Relaxed structures: amorphous SiO2/HfO2 with an oxide layer of 50% Al and 50% Te

Each slab has the added oxide between SiO2 below and HfO2 above. Learned potentials melted, quenched and relaxed it. DFT then relaxed only its middle, for up to 12 steps.

A slab (Al4Hf24O110Si24Te4), relaxed in r2SCAN:
166
Lattice="10.5 0 0 0 10.5 0 0 0 29" pbc="T T F"
O 6.755 5.609 5.217
O 3.919 6.022 5.207
O 9.316 6.219 5.224
O 10.026 8.776 5.223
O 8.464 3.611 5.391
O 1.366 6.71 5.39
O 8.96 0.891 5.606
Si 8.218 5.173 5.79
Si 10.4 7.28 5.791
O 2.693 2.35 5.904
Si 5.292 5.45 5.891
O 5.055 3.831 5.958
O 0.951 0.298 6.071
Si 9.948 10.167 6.074
Si 2.692 6.386 6.241
Si 8.991 2.382 6.31
O 4.995 1.237 6.598
Si 4.161 2.634 6.576
O 0.071 2.704 6.583
Si 1.38 1.749 6.669
O 3.12 7.67 7.135
O 5.299 9.043 7.21
O 2.547 5.173 7.335
O 5.401 6.365 7.257
O 8.339 5.241 7.409
O 10.437 7.407 7.422
O 9.418 9.768 7.572
Si 5.199 0.071 7.724
O 8.08 2.36 7.664
Si 4.609 7.704 7.793
O 3.86 3.095 8.098
O 1.715 1.569 8.233
O 6.625 0.3 8.432
Si 9.597 8.398 8.422
O 3.906 0.121 8.703
Si 3.162 4.442 8.662
O 8.208 7.57 8.691
Si 8.342 5.941 8.85
Si 7.625 1.493 8.973
Si 2.935 1.267 9.183
O 4.356 5.12 9.437
O 4.88 7.597 9.377
O 6.873 5.625 9.486
O 0.045 8.76 9.618
O 8.943 0.917 9.722
O 2.05 4.146 9.796
O 9.361 5.496 9.993
Si 5.461 6.167 9.97
O 6.847 2.421 10.055
O 2.905 1.424 10.708
Si 0.183 8.748 11.232
Si 9.491 0.97 11.268
O 0.413 1.75 11.34
Si 1.908 4.532 11.421
O 1.723 8.969 11.519
Si 9.635 5.78 11.62
O 5.494 6.238 11.578
Si 6.827 2.071 11.682
O 2.776 5.882 11.699
O 10.103 7.324 11.694
O 6.027 0.684 11.776
O 0.403 4.804 11.818
O 9.721 9.954 11.774
Si 1.89 1.746 12.017
O 8.392 1.793 12.117
O 2.366 3.264 12.31
O 4.333 9.348 12.411
O 6.181 3.203 12.58
O 8.591 5.501 12.791
Te 4.12 6.567 12.877
Al 2.684 9.517 12.87
Si 5.484 10.298 13.046
O 2.123 0.66 13.124
O 6.666 9.391 13.626
O 4.325 4.979 13.793
Al 5.608 3.813 14.067
O 2.516 8.26 14.145
O 4.856 0.77 14.177
O 8.891 7.922 14.264
Te 0.451 8.225 14.381
Hf 8.707 5.909 14.823
O 6.845 4.688 15.049
O 0.279 6.439 14.955
Hf 7.513 8.834 15.356
O 9.392 4.254 15.628
O 5.265 3.012 15.651
O 0.842 2.432 15.801
Te 9.484 2.421 15.922
O 0.507 9.24 15.923
Hf 4.607 0.966 16.206
Te 4.205 8.024 16.174
O 5.705 9.513 16.234
O 7.497 6.943 16.265
Si 6.336 3.988 16.484
O 3.282 9.651 16.573
O 8.202 10.051 16.62
O 3.104 1.808 16.957
O 2.744 7.113 16.994
O 7.395 3.089 17.262
O 5.776 5.057 17.584
O 5.796 1.129 17.797
O 9.741 2.419 17.793
Hf 1.548 2.662 17.767
O 5.274 7.719 17.823
Hf 1.445 9.367 17.771
O 0.526 4.542 17.896
O 0.403 7.607 18.05
O 0.972 0.718 18.235
Al 6.911 6.548 18.204
Hf 6.713 9.808 18.187
O 2.979 4.124 18.385
Hf 1.773 5.987 18.409
O 7.774 8.126 18.715
Al 7.003 2.19 18.837
O 8.444 5.777 18.869
O 7.907 0.584 19.083
O 2.735 8.969 19.19
Hf 9.636 4.27 19.446
Hf 9.81 1.052 19.506
Hf 4.62 4.582 19.462
Hf 9.554 7.664 19.505
Hf 4.311 7.979 19.651
O 5.727 2.952 19.83
O 3.25 6.209 19.758
O 10.38 9.551 19.771
O 0.601 2.697 19.923
O 8.393 2.801 19.864
O 5.851 6.242 19.858
O 5.686 9.475 19.919
O 0.378 6.057 20.016
O 4.529 0.91 21.618
O 9.779 0.915 21.616
O 4.533 4.41 21.619
O 9.782 4.416 21.617
O 4.535 7.916 21.621
O 9.786 7.908 21.619
O 1.804 0.909 21.812
O 7.053 0.911 21.815
O 1.808 4.41 21.814
O 7.057 4.412 21.813
O 1.812 7.91 21.812
O 7.06 7.909 21.814
Hf 0.69 2.66 22.099
Hf 5.939 2.661 22.102
Hf 0.692 6.161 22.103
Hf 5.943 6.16 22.103
Hf 0.692 9.658 22.099
Hf 5.94 9.659 22.103
Hf 3.275 0.909 23.201
Hf 8.524 0.911 23.2
Hf 3.275 4.408 23.202
Hf 8.527 4.411 23.202
Hf 3.278 7.909 23.204
Hf 8.529 7.909 23.203
O 2.126 2.658 23.628
O 4.566 2.66 23.571
O 7.376 2.662 23.63
O 9.817 2.663 23.568
O 2.129 6.16 23.632
O 4.57 6.158 23.572
O 7.38 6.16 23.631
O 9.82 6.16 23.574
O 2.128 9.658 23.628
O 4.57 9.661 23.576
O 7.378 9.659 23.629
O 9.819 9.662 23.567

A slab (Al4Hf24O110Si24Te4), relaxed in r2SCAN:
166
Lattice="10.5 0 0 0 10.5 0 0 0 29" pbc="T T F"
O 10.09 9.16 5.109
O 9.346 1.275 5.193
O 10.116 6.56 5.178
O 9.196 4.045 5.324
O 2.081 8.043 5.418
Si 0.441 7.893 5.69
O 7.469 5.895 5.859
Si 9.2 10.285 5.884
Si 9.087 5.543 5.97
O 4.703 9.292 6.008
O 7.614 9.796 5.981
Si 9.341 2.633 6.113
O 5.853 1.203 6.175
O 4.55 5.86 6.165
Si 3.198 8.731 6.49
Si 6.062 10.117 6.52
O 5.995 3.833 6.636
Si 6.083 5.442 6.632
O 0.166 2.857 7.016
Si 6.465 2.39 7.118
O 8.076 2.392 7.093
O 2.293 9.936 7.084
O 0.282 7.858 7.331
O 10.027 10.475 7.29
O 1.754 5.787 7.433
Si 3.392 6.002 7.366
O 9.614 5.577 7.546
O 3.493 7.612 7.643
Si 1.002 10.329 7.984
O 6.267 6.156 8.075
Si 0.398 6.431 8.142
O 6.15 9.936 8.136
O 3.85 4.76 8.336
O 1.461 1.271 8.565
O 6.029 2.026 8.636
Si 0.568 2.601 8.557
O 1.359 3.864 9.237
O 9.7 2.329 9.33
O 1 9.39 9.307
O 7.582 7.893 9.38
Si 6.999 9.43 9.452
O 3.581 2.701 9.573
Si 2.935 4.159 9.555
Si 6.76 6.482 9.555
O 8.151 0.062 9.681
O 0.507 6.809 9.697
Si 5.087 2.337 9.984
Si 8.83 1.395 10.293
O 7.596 5.276 10.272
O 5.359 6.687 10.344
O 2.869 7.74 10.344
Si 1.29 8.148 10.269
O 5.636 3.666 10.743
O 3.155 5.202 10.821
O 6.045 9.351 10.755
O 7.78 2.465 10.858
Si 3.894 6.666 10.987
O 4.682 1.242 11.174
Si 7.178 3.956 11.178
O 9.842 0.847 11.446
O 1.937 1.825 11.662
O 0.805 8.562 11.747
Si 3.308 1.136 12.101
O 2.975 10.027 12.289
O 4.265 7.262 12.513
Te 5.505 9.003 12.624
O 7.496 4.173 12.717
Te 0.168 1.756 12.882
Si 1.622 9.32 12.934
O 6.949 8.028 13.29
O 0.71 0.044 13.594
O 3.64 1.658 13.631
O 8.927 1.741 13.787
O 2.037 8.239 14.019
O 5.438 3.571 14.277
Hf 7.672 3.193 14.453
O 4.778 8.829 14.6
Si 4.648 2.24 14.738
Hf 3.537 7.144 14.77
O 5.853 1.096 14.958
O 8.969 4.479 14.983
Al 6.892 7.446 15.012
O 3.244 5.151 15.243
O 5.556 6.31 15.231
O 0.549 5.989 15.485
O 8.46 6.984 15.587
Al 5.064 4.663 15.828
Si 9.483 5.765 15.83
Al 1.673 4.749 15.963
O 4.004 2.7 16.174
O 0.759 3.235 16.211
O 6.744 8.908 16.172
Te 5.215 10.097 16.206
O 6.704 3.76 16.341
O 8.402 1.696 16.391
Te 9.892 0.559 16.494
O 3.244 7.752 16.559
O 9.466 5.359 17.445
O 9.171 9.582 17.493
O 6.411 0.503 17.65
O 4.747 4.786 17.656
Hf 7.087 2.555 17.807
O 1.963 4.755 17.766
O 1.381 9.73 17.877
O 10.406 1.368 18.106
Hf 0.086 3.47 18.076
Hf 3.532 3.1 18.233
O 5.011 9.1 18.178
O 3.408 1.07 18.35
Hf 2.979 8.496 18.314
Hf 7.307 8.752 18.298
O 6.697 6.85 18.585
O 8.626 3.347 18.69
Al 10.422 8.731 18.669
O 1.159 7.43 18.774
O 5.417 2.406 19.024
O 8.977 7.691 19.046
O 1.663 2.673 19.176
Hf 8.558 5.688 19.311
Hf 5.102 0.374 19.438
Hf 1.582 0.642 19.427
Hf 5.214 5.724 19.383
Hf 1.859 5.767 19.534
O 3.581 6.965 19.48
O 10.476 4.871 19.834
O 3.526 4.435 19.936
O 6.827 9.765 19.927
O 6.885 4.718 19.97
O 0.095 9.835 20.018
O 3.297 9.846 19.996
O 1.678 0.577 21.611
O 5.19 0.572 21.616
O 8.69 0.576 21.613
O 1.673 5.824 21.608
O 5.189 5.821 21.61
O 8.677 5.827 21.611
O 1.679 3.301 21.802
O 5.181 3.295 21.8
O 8.679 3.3 21.804
O 5.186 8.548 21.803
O 8.685 8.549 21.808
O 1.684 8.551 21.798
Hf 3.43 4.414 22.089
Hf 6.93 4.418 22.094
Hf 10.428 4.419 22.092
Hf 3.435 9.667 22.095
Hf 6.937 9.667 22.097
Hf 10.434 9.671 22.095
Hf 1.679 1.834 23.193
Hf 5.182 1.833 23.195
Hf 8.682 1.833 23.195
Hf 1.681 7.084 23.188
Hf 5.184 7.081 23.192
Hf 8.683 7.081 23.196
O 3.432 0.542 23.562
O 6.938 0.543 23.566
O 10.435 0.543 23.569
O 3.431 2.983 23.62
O 6.928 2.985 23.623
O 10.429 2.985 23.622
O 3.431 5.792 23.554
O 6.932 5.792 23.568
O 10.428 5.793 23.564
O 3.432 8.231 23.62
O 6.932 8.233 23.625
O 10.437 8.234 23.622

A slab (Al4Hf24O110Si24Te4), relaxed in r2SCAN:
166
Lattice="10.5 0 0 0 10.5 0 0 0 29" pbc="T T F"
O 8.869 8.301 5.153
O 10.175 5.834 5.274
O 0.759 0.532 5.41
O 6.502 7.397 5.4
O 6.655 10.052 5.403
O 6.299 2.237 5.539
O 0.396 3.266 5.456
O 8.28 4 5.554
O 0.887 8.255 5.715
Si 10.03 7.358 5.841
Si 7.415 8.677 5.797
Si 9.808 4.388 5.949
O 5.803 4.938 5.952
Si 6.811 3.659 6.146
Si 0.844 1.93 6.261
Si 6.358 0.833 6.384
Si 0.954 9.727 6.396
Si 6.037 6.415 6.595
O 2.39 1.992 6.824
O 4.859 0.7 7.1
O 2.43 9.941 7.064
O 4.779 7.23 7.237
O 7.738 0.859 7.283
O 9.678 7.114 7.404
O 7.6 8.695 7.44
O 10.159 9.803 7.418
Si 3.263 0.778 7.534
O 10.222 1.77 7.461
O 9.866 4.404 7.563
O 6.827 3.411 7.742
O 7.197 6.24 7.754
Si 9.21 0.554 7.93
Si 8.287 7.394 8.172
O 2.878 5.903 8.305
O 4.265 3.652 8.561
Si 3.914 7.117 8.58
O 1.643 3.74 8.681
Si 0.138 4.251 8.947
Si 5.833 3.481 8.986
O 3.125 0.837 9.134
Si 2.995 4.485 9.066
O 3.035 8.289 9.242
O 8.88 0.466 9.548
O 5.829 2.014 9.631
O 0.149 5.697 9.645
O 4.948 6.652 9.731
O 8.57 7.383 9.747
O 10.099 3.171 10.015
O 0.501 8.264 10.023
O 6.447 4.526 10.099
Si 10.046 7.016 10.388
Si 2.046 8.237 10.558
Si 2.872 0.638 10.714
O 3.142 4.463 10.698
Te 6.401 6.192 11.036
O 1.786 1.783 11.146
Si 8.524 0.633 11.151
Si 5.605 1.751 11.201
O 2.287 9.714 11.197
Si 0.357 2.582 11.338
O 4.354 0.737 11.413
O 7.095 1.333 11.648
O 2.15 6.965 11.561
O 9.728 1.509 11.825
O 10.005 6.611 11.923
O 8.35 9.725 11.927
O 5.11 3.089 11.964
Si 4.089 4.319 11.992
O 4.919 5.726 12.218
O 0.751 3.869 12.292
Al 0.996 5.793 12.35
O 7.51 5.351 12.495
O 7.581 7.792 13.339
O 3.317 4.374 13.392
Te 7.25 9.595 13.677
O 4.601 8.121 13.811
Si 7.644 6.244 13.868
O 0.799 1.593 14.043
O 1.28 5.678 14.063
O 2.558 9.932 14.149
Te 0.658 10.22 14.056
Hf 1.656 3.383 14.365
Hf 4.306 6.134 14.47
O 8.82 10.2 14.508
O 6.271 5.954 14.708
O 8.981 6.043 14.717
Si 3.689 8.985 14.832
O 6.015 2.445 15.31
Al 0.074 5.738 15.332
O 2.908 2.501 15.537
O 3.021 7.687 15.613
Te 7.481 3.56 15.719
O 0.34 3.996 15.739
O 4.067 4.92 15.949
O 7.04 9.143 15.866
O 0.343 9.837 15.869
O 4.48 9.869 15.895
O 8.72 2.327 16.413
Hf 4.455 3.038 16.573
Hf 8.853 9.621 16.621
O 0.679 6.706 16.653
Al 2.128 7.609 17.152
O 6.511 4.001 17.313
Hf 5.729 9.933 17.417
O 8.866 5.051 17.48
Hf 10.272 3.119 17.6
O 4.896 1.269 17.739
O 9.076 8.078 17.767
O 7.693 0.17 17.884
O 0.705 1.437 17.962
O 3.189 6.465 17.994
O 1.537 8.826 18.317
O 0.89 4.638 18.409
Hf 9.967 6.397 18.379
O 3.641 3.453 18.483
O 5.068 8.509 18.573
Al 2.594 4.888 18.664
O 8.896 2.91 19.086
Hf 7.537 4.499 19.152
Hf 1.059 0.021 19.264
Hf 7.863 1.259 19.643
Hf 4.556 1.892 19.648
Hf 4.464 6.924 19.618
O 6.381 2.902 19.721
O 6.024 5.746 19.842
O 9.639 0.252 20.015
O 6.021 0.412 20.027
O 2.808 0.623 19.972
O 9.146 5.601 19.973
O 2.927 5.62 20.184
O 0.879 1.706 21.709
O 4.383 1.701 21.709
O 7.887 1.705 21.713
O 0.883 6.957 21.721
O 4.385 6.952 21.718
O 7.89 6.954 21.717
O 0.886 4.429 21.917
O 4.382 4.425 21.907
O 7.888 4.428 21.912
O 0.887 9.676 21.909
O 4.388 9.674 21.903
O 7.891 9.677 21.907
Hf 2.637 0.291 22.189
Hf 6.139 0.292 22.192
Hf 9.638 0.296 22.195
Hf 2.635 5.543 22.205
Hf 6.135 5.542 22.198
Hf 9.637 5.546 22.206
Hf 0.884 2.954 23.299
Hf 4.383 2.954 23.294
Hf 7.885 2.956 23.299
Hf 0.887 8.21 23.304
Hf 4.388 8.208 23.299
Hf 7.89 8.208 23.3
O 2.633 1.661 23.66
O 6.134 1.661 23.665
O 9.635 1.663 23.67
O 2.637 4.102 23.732
O 6.132 4.103 23.722
O 9.634 4.105 23.731
O 2.637 6.915 23.675
O 6.14 6.912 23.67
O 9.636 6.916 23.679
O 2.64 9.357 23.722
O 6.138 9.354 23.721
O 9.638 9.359 23.727

A slab (Al4Hf24O110Si24Te4), relaxed in r2SCAN:
166
Lattice="10.5 0 0 0 10.5 0 0 0 29" pbc="T T F"
O 4.819 0.511 5.112
O 2.461 5.691 5.276
O 5.513 8.206 5.264
O 2.208 0.648 5.44
O 7.657 6.452 5.417
O 1.726 8.403 5.379
O 7.354 10.024 5.38
O 10.147 10.12 5.352
O 3.628 3.132 5.466
O 5.112 5.533 5.453
O 10.402 6.494 5.646
Si 5.764 9.775 5.707
Si 3.611 1.467 5.789
Si 3.704 4.766 5.879
Si 6.106 6.777 5.856
Si 1.471 6.856 5.913
Si 1.202 9.896 5.859
Si 8.765 9.824 6.197
Si 8.962 6.721 6.388
O 8.879 8.307 6.793
O 5.441 9.821 7.314
O 8.666 0.412 7.386
O 3.866 1.414 7.389
O 8.414 3.063 7.534
O 3.632 4.993 7.499
O 1.766 6.825 7.523
O 6.324 6.992 7.461
O 1.096 9.805 7.463
O 8.94 5.704 7.668
Si 5.03 0.634 8.206
Si 7.987 1.631 8.183
O 6.371 1.542 8.256
Si 3.048 6.274 8.344
Si 8.961 4.293 8.464
O 4.09 7.516 8.542
O 0.04 3.918 8.825
Si 5.683 7.151 8.934
O 2.464 3.078 9.059
Si 0.976 9.756 9.109
O 4.379 0.509 9.625
Al 2.983 1.568 9.612
Si 1.431 4.159 9.61
O 2.263 5.567 9.575
O 1.635 0.562 9.731
O 8.549 1.563 9.702
O 5.631 5.69 9.668
O 9.95 9.823 9.659
O 7.936 4.425 9.772
O 6.57 8.12 9.931
O 1.611 8.436 9.884
Si 6.486 4.581 10.483
Si 9.258 0.435 10.628
O 5.637 3.17 10.608
O 0.871 3.918 11.1
O 8.024 10.045 11.316
O 3.261 2.148 11.41
Si 2.166 8.24 11.396
Si 7.138 8.657 11.401
O 3.364 9.326 11.574
O 10.209 1.206 11.715
Si 4.867 2.345 11.786
O 2.626 6.722 11.796
O 5.357 0.849 12.056
O 6.53 5.081 12.057
Hf 1.429 2.47 12.265
O 5.809 8.88 12.312
O 7.969 7.673 12.387
Si 4.609 9.936 12.431
O 1.012 8.565 12.536
Si 2.624 5.694 13.084
O 5.063 3.213 13.159
O 2.209 4.147 13.196
Si 5.557 4.756 13.316
O 4.248 5.725 13.473
O 1.631 1.368 13.938
O 4.059 10.117 13.92
Si 0.877 7.905 14.024
Te 8.915 0.651 14.142
Al 8.18 7.979 14.072
O 1.679 6.499 14.157
Al 2.51 0.028 14.538
O 9.85 7.829 14.491
O 7.714 9.7 14.627
O 6.335 5.009 14.745
O 7.92 2.101 14.842
O 1.774 8.921 14.987
O 6.979 7.527 15.413
O 10.023 0.394 15.578
Te 5.477 6.422 15.918
O 2.883 0.336 16.261
O 6.044 0.836 16.361
O 4.784 8.471 16.435
Hf 6.583 9.453 16.522
Te 6.926 2.468 16.571
Te 2.479 2.267 16.696
Hf 2.72 8.731 16.891
Al 10.003 0.144 17.329
O 2.808 6.81 17.339
O 8.421 9.583 17.43
O 0.831 1.648 17.488
O 8.455 1.974 17.575
O 6.314 6.01 17.584
O 0.808 9.338 17.58
O 2.009 3.852 17.853
O 3.391 1.86 18.352
O 6.212 2.487 18.594
O 0.541 5.761 18.647
O 6.181 9.358 18.577
O 3.026 9.36 18.828
Hf 2.634 5.694 18.955
O 9.845 0.253 19.17
Hf 1.059 2.603 19.371
O 4.431 4.562 19.389
Hf 8.118 9.407 19.465
Hf 8.084 2.47 19.622
O 9.821 3.386 19.597
Hf 5.959 5.918 19.588
Hf 1.005 9.467 19.554
O 4.425 7.16 19.714
O 9.767 8.198 19.707
Hf 4.579 2.444 19.763
Hf 4.656 9.246 19.904
O 7.166 4.242 20.245
Hf 10.27 6.378 20.18
O 1.623 7.446 20.245
O 7.176 7.573 20.227
O 7.499 0.651 20.283
O 1.668 0.771 20.26
O 1.942 4.137 20.312
O 4.83 0.632 20.404
O 3.376 2.398 21.847
O 3.372 5.896 21.847
O 3.377 9.411 21.848
O 8.629 2.398 21.865
O 8.624 5.902 21.865
O 8.633 9.408 21.866
O 0.844 5.897 22.048
O 0.847 2.398 22.052
O 6.103 2.4 22.058
O 6.098 5.902 22.051
O 0.849 9.4 22.053
O 6.104 9.403 22.057
Hf 1.964 0.65 22.334
Hf 1.96 4.148 22.331
Hf 7.214 4.151 22.347
Hf 1.959 7.649 22.33
Hf 7.213 7.651 22.348
Hf 7.218 0.651 22.351
Hf 4.623 2.399 23.438
Hf 9.881 2.396 23.448
Hf 4.622 5.899 23.436
Hf 9.878 5.896 23.447
Hf 4.626 9.403 23.436
Hf 9.883 9.398 23.448
O 3.333 0.655 23.809
O 8.587 0.65 23.827
O 8.583 4.149 23.821
O 3.329 4.151 23.804
O 3.33 7.652 23.799
O 8.583 7.651 23.822
O 0.53 0.647 23.868
O 5.773 0.65 23.87
O 0.526 4.147 23.866
O 5.769 4.153 23.865
O 0.526 7.644 23.863
O 5.768 7.65 23.867

A slab (Al4Hf24O110Si24Te4), relaxed in r2SCAN:
166
Lattice="10.5 0 0 0 10.5 0 0 0 29" pbc="T T F"
O 3.032 5.545 5.119
O 3.666 2.724 5.196
O 1.016 7.548 5.153
O 10.329 9.98 5.344
O 8.821 7.913 5.42
O 6.169 8.656 5.544
O 4.324 0.111 5.58
O 1.853 0.997 5.727
O 9.912 2.078 5.84
O 6.963 6.157 5.784
Si 2.386 6.914 5.801
O 3.54 8.05 5.781
Si 10.304 8.427 5.822
Si 3.625 4.202 5.885
Si 3.38 1.358 6.047
Si 7.364 7.682 6.087
Si 4.714 9.126 6.125
Si 0.332 0.782 6.162
O 7.902 3.769 6.272
O 5.187 4.408 6.253
O 10.488 4.592 6.564
Si 6.7 4.818 6.63
Si 9.413 3.357 6.707
O 2.556 3.998 7.109
O 1.871 6.428 7.284
Si 1.29 4.928 7.52
O 10.494 8.426 7.452
O 3.558 1.579 7.654
O 7.48 7.823 7.687
O 4.841 9.188 7.726
O 0.295 0.471 7.766
O 6.757 5.049 8.241
O 9.469 2.91 8.268
Si 10.331 9.633 8.541
O 4.723 3.605 8.868
Si 4.152 2.143 9.034
O 0.811 4.504 9.045
Si 7.632 8.537 9.14
O 8.838 9.637 9.107
Si 4.98 9.968 9.132
O 5.31 1.041 9.293
Si 5.645 4.812 9.385
O 4.77 6.183 9.505
Si 10.316 3.287 9.602
O 0.982 9.211 9.599
O 6.326 9.312 9.67
O 3.599 9.742 9.941
O 3.129 2.285 10.229
O 0.673 2.068 10.292
O 7.817 7.582 10.435
Si 2.299 8.957 10.47
O 2.79 7.428 10.721
O 9.253 3.611 10.787
O 6.166 4.455 10.887
Si 4.224 6.697 10.953
Si 1.952 2.317 11.309
O 5.359 7.64 11.639
Si 6.962 8.002 11.8
O 3.963 5.404 11.894
O 1.812 9.502 11.911
O 1.545 3.752 12.06
Si 8.772 3.054 12.239
Si 5.179 4.346 12.225
O 7.625 1.944 12.255
O 7.132 9.486 12.38
O 4.734 2.879 12.546
O 2.405 1.433 12.564
O 7.634 6.977 12.861
Al 7.024 0.556 13.139
O 8.5 4.427 13.069
O 10.001 2.346 13.154
O 5.982 4.99 13.479
Te 1.469 8.609 13.532
Al 3.778 1.882 13.627
Si 7.477 5.562 13.585
O 5.348 0.659 13.819
Te 1.17 3.678 13.97
O 3.281 8.706 14.037
O 0.739 10.32 14.103
O 2.93 3.361 14.443
Al 9.928 1.08 14.476
O 8.203 0.526 14.562
O 3.274 0.851 15.149
O 7.795 5.898 15.127
Hf 4.621 9.818 15.147
O 0.654 2.225 15.329
O 0.981 8.499 15.717
Hf 1.622 0.039 16.07
O 9.224 3.998 16.244
O 6.414 9.564 16.159
O 9.939 0.487 16.325
Al 8.041 10.487 16.338
Si 7.941 5.007 16.456
O 3.289 9.409 16.674
O 6.592 4.165 16.832
Hf 10.013 2.519 17.387
Te 0.162 7.747 17.359
O 7.968 1.423 17.507
O 8.109 6.175 17.624
O 1.632 1.325 17.683
O 1.779 6.755 17.721
O 8.348 9.38 17.868
O 4.909 7.035 17.974
O 1.172 9.251 18.118
O 4.917 1.974 18.155
Te 2.933 2.896 18.153
O 1.142 3.815 18.215
Hf 6.652 8.278 18.309
Hf 6.767 2.879 18.353
Hf 3.302 8.295 18.402
O 5.03 9.497 18.485
O 8.634 3.661 18.636
O 10.081 1.476 19.23
O 10.232 6.778 19.21
Hf 8.431 0.222 19.527
Hf 1.389 5.532 19.524
Hf 8.543 5.468 19.534
Hf 1.204 0.28 19.594
Hf 4.874 0.579 19.647
O 3.33 4.322 19.624
Hf 4.983 5.833 19.647
O 2.945 1.714 19.717
O 6.78 6.816 19.751
O 6.741 1.429 19.879
O 6.438 4.288 19.9
O 3.155 6.827 19.9
O 3.051 9.642 19.993
O 6.888 9.393 20.053
O 10.265 4.539 20.227
O 10.113 9.63 20.155
O 1.417 0.226 21.712
O 4.924 0.228 21.707
O 8.427 0.222 21.716
O 1.413 5.473 21.712
O 4.922 5.473 21.709
O 8.419 5.472 21.712
O 1.417 2.949 21.901
O 8.418 2.944 21.901
O 4.92 2.951 21.901
O 1.421 8.201 21.904
O 4.925 8.203 21.892
O 8.427 8.198 21.904
Hf 3.168 4.069 22.194
Hf 6.671 4.069 22.195
Hf 10.167 4.068 22.194
Hf 3.174 9.32 22.19
Hf 6.678 9.32 22.19
Hf 10.174 9.321 22.201
Hf 1.42 1.484 23.293
Hf 4.921 1.486 23.291
Hf 8.42 1.484 23.297
Hf 1.418 6.735 23.293
Hf 4.921 6.738 23.285
Hf 8.42 6.733 23.294
O 3.176 0.196 23.658
O 6.672 0.197 23.66
O 10.175 0.195 23.673
O 3.169 2.637 23.721
O 6.669 2.638 23.725
O 10.168 2.636 23.722
O 3.169 5.448 23.658
O 6.672 5.447 23.664
O 10.168 5.444 23.664
O 3.175 7.887 23.715
O 6.669 7.888 23.716
O 10.171 7.886 23.729
